Relaxed structures from a DFT study of these cases:
- the reaction [C2H3O2]* + RuCp2 → C5H5* + [C2H3O2]Ru(C5H5) (RuCp2 = bis(cyclopentadienyl)ruthenium) at a full inhibitor layer of acetic acid (bound by AcOH + OH* → C2H3O2* + H2O; 0.7 per nm²) on methylated amorphous SiO2 (a model of SiOCH), with 2.8 Si-CH3 and 1.4 OH per nm²
- the reaction O-H* + RuCp2 → O-Ru(C5H5)* + CpH (RuCp2 = bis(cyclopentadienyl)ruthenium) at a full inhibitor layer of acetic acid (bound by AcOH + OH* → C2H3O2* + H2O; 0.7 per nm²) on methylated amorphous SiO2 (a model of SiOCH), with 2.8 Si-CH3 and 1.4 OH per nm²
- bis(cyclopentadienyl)ruthenium adsorbed on a full inhibitor layer of acetic acid (bound by AcOH + OH* → C2H3O2* + H2O; 0.7 per nm²) on methylated amorphous SiO2 (a model of SiOCH), with 2.8 Si-CH3 and 1.4 OH per nm²

They can include metastable forms and reference structures, such as a clean host or a free molecule. Learned potentials proposed many of the starting structures, and made any amorphous part.

A slab (C9H24O55Si29), relaxed in r2SCAN+rVV10 with the first 34 atoms held:
117
Lattice="12.0481 0 0 -0.1842 12.0409 0 0 0 27.5" pbc="T T F"
H 6.495 8.504 6
H 1.397 2.37 6.221
H 5.891 4.253 6.189
H 11.44 11.547 6.235
O 0.269 11.591 6.618
O 0.771 2.226 6.933
O 8.161 3.645 7.092
H 10.633 4.226 7.212
Si 6.606 3.958 7.436
Si 6.571 8.685 7.449
Si 0.771 0.764 7.654
O 7.192 10.182 7.743
H 2.94 4.14 7.884
Si 9.444 3.98 8.027
O 5.941 2.668 8.148
O 7.549 7.546 8.092
O 5.076 8.57 8.086
O 2.237 0.405 8.21
O 6.488 5.182 8.481
O 9.145 0.083 8.704
O 11.695 0.874 8.784
O 9.067 5.368 8.81
O 3.884 10.753 8.875
O 9.703 2.679 8.951
Si 7.654 6.183 8.968
Si 7.948 10.878 9
Si 3.326 0.06 9.347
Si 10.2 1.178 9.301
Si 4.285 9.267 9.312
O 8.806 9.659 9.647
O 2.968 8.441 9.835
O 6.863 11.426 10.101
O 5.329 9.28 10.562
O 2.308 11.819 10.685
Si 3.016 4.297 9.334
O 3.014 5.892 9.472
O 4.476 1.162 9.664
Si 5.371 2.513 9.671
O 4.385 3.742 9.992
O 1.802 3.607 10.163
O 7.297 6.469 10.512
Si 2.85 7.024 10.582
O 6.548 2.63 10.808
O 10.32 1.079 10.906
Si 9.206 9.471 11.206
O 1.409 6.798 11.294
O 10.697 10.001 11.434
O 11.733 3.237 11.562
O 4.136 7.033 11.585
Si 1.302 3.316 11.679
O 9.016 7.961 11.722
Si 7.097 11.461 11.714
O 9.058 3.137 11.904
Si 7.667 7.089 11.948
Si 4.969 8.402 11.918
Si 10.481 2.304 11.955
Si 7.584 2.411 12.042
Si 2.004 0.302 12.13
O 7.929 0.843 12.069
O 8.188 10.35 12.091
O 1.988 1.936 12.22
O 0.301 11.86 12.296
O 6.409 7.969 12.519
O 1.663 4.582 12.657
Si 11.447 10.606 12.726
O 5.869 11.255 12.744
Si 1.139 6.13 12.754
O 3.977 9.249 12.867
O 7.978 5.944 13.018
O 0.345 9.391 13.213
O 11.668 6.168 13.333
O 2.725 11.611 13.257
O 10.79 1.782 13.447
O 7.069 2.762 13.54
H 9.247 3.901 13.762
O 1.912 7.165 13.758
O 10.373 11.195 13.808
Si 3.355 10.282 13.952
Si 1.135 8.502 14.315
Si 5.963 11.245 14.409
Si 10.314 0.635 14.494
O 9.179 4.303 14.639
Si 8.479 5.78 14.561
H 7.042 9.108 14.73
H 8.27 10.363 14.714
O 8.771 1.003 14.824
O 6.22 0.727 14.928
Si 7.375 1.861 14.903
Si 11.255 6.565 14.9
O 9.658 6.861 14.912
O 2.274 9.493 14.881
O 4.526 10.721 14.947
C 7.266 10.125 15.056
O -0.004 7.955 15.321
H 6.221 5.42 15.425
H 0.7 11.214 15.446
H 11.503 4.277 15.733
C 7.073 6.039 15.712
H 6.758 7.083 15.666
C 0.605 0.117 15.884
C 11.251 0.559 16.105
H 0.856 5.284 16.125
C 11.813 5.266 16.061
H 7.244 10.147 16.149
H 2.525 1.046 16.286
C 1.444 1.077 16.335
C 7.243 2.761 16.495
H 6.301 3.307 16.563
H 8.065 3.447 16.672
H 7.334 5.817 16.747
H 10.469 11.866 16.669
C 11.394 1.864 16.799
C 0.664 2.154 16.905
H 10.562 2.474 17.122
H 11.42 5.438 17.066
H 7.238 2.004 17.283
H 1.081 3.052 17.339

A molecule (C7H8O2Ru), relaxed in r2SCAN+rVV10:
18
C7H8O2Ru
C 1.355 -2.447 -2.378
C 1.106 -1.565 -1.185
O 0.061 -0.752 -1.355
O 1.776 -1.586 -0.177
H 1.533 -1.829 -3.26
H 0.466 -3.045 -2.585
H 2.208 -3.095 -2.198
Ru -0.723 0.549 -0.157
C -0.858 2.461 0.791
C 0.358 1.771 1.13
C 0.002 0.541 1.78
C -1.435 0.476 1.81
C -1.955 1.672 1.22
H -0.923 3.398 0.258
H 1.361 2.109 0.919
H 0.689 -0.218 2.12
H -2.022 -0.342 2.2
H -2.998 1.9 1.067

A molecule (C7H8O2Ru), relaxed in r2SCAN+rVV10:
18
C7H8O2Ru
C -0.433 0.344 -3.588
C -0.254 0.225 -2.112
O 0.698 -0.478 -1.638
O -1.044 0.81 -1.305
H -0.685 -0.638 -3.991
H 0.51 0.645 -4.044
H -1.22 1.054 -3.827
Ru 0.041 -0.022 0.338
C 0.275 1.014 2.146
C 1.404 0.141 1.924
C 0.926 -1.197 1.863
C -0.502 -1.149 2.007
C -0.899 0.213 2.225
H 0.314 2.091 2.216
H 2.429 0.456 1.799
H 1.517 -2.08 1.679
H -1.169 -1.997 1.954
H -1.909 0.568 2.357
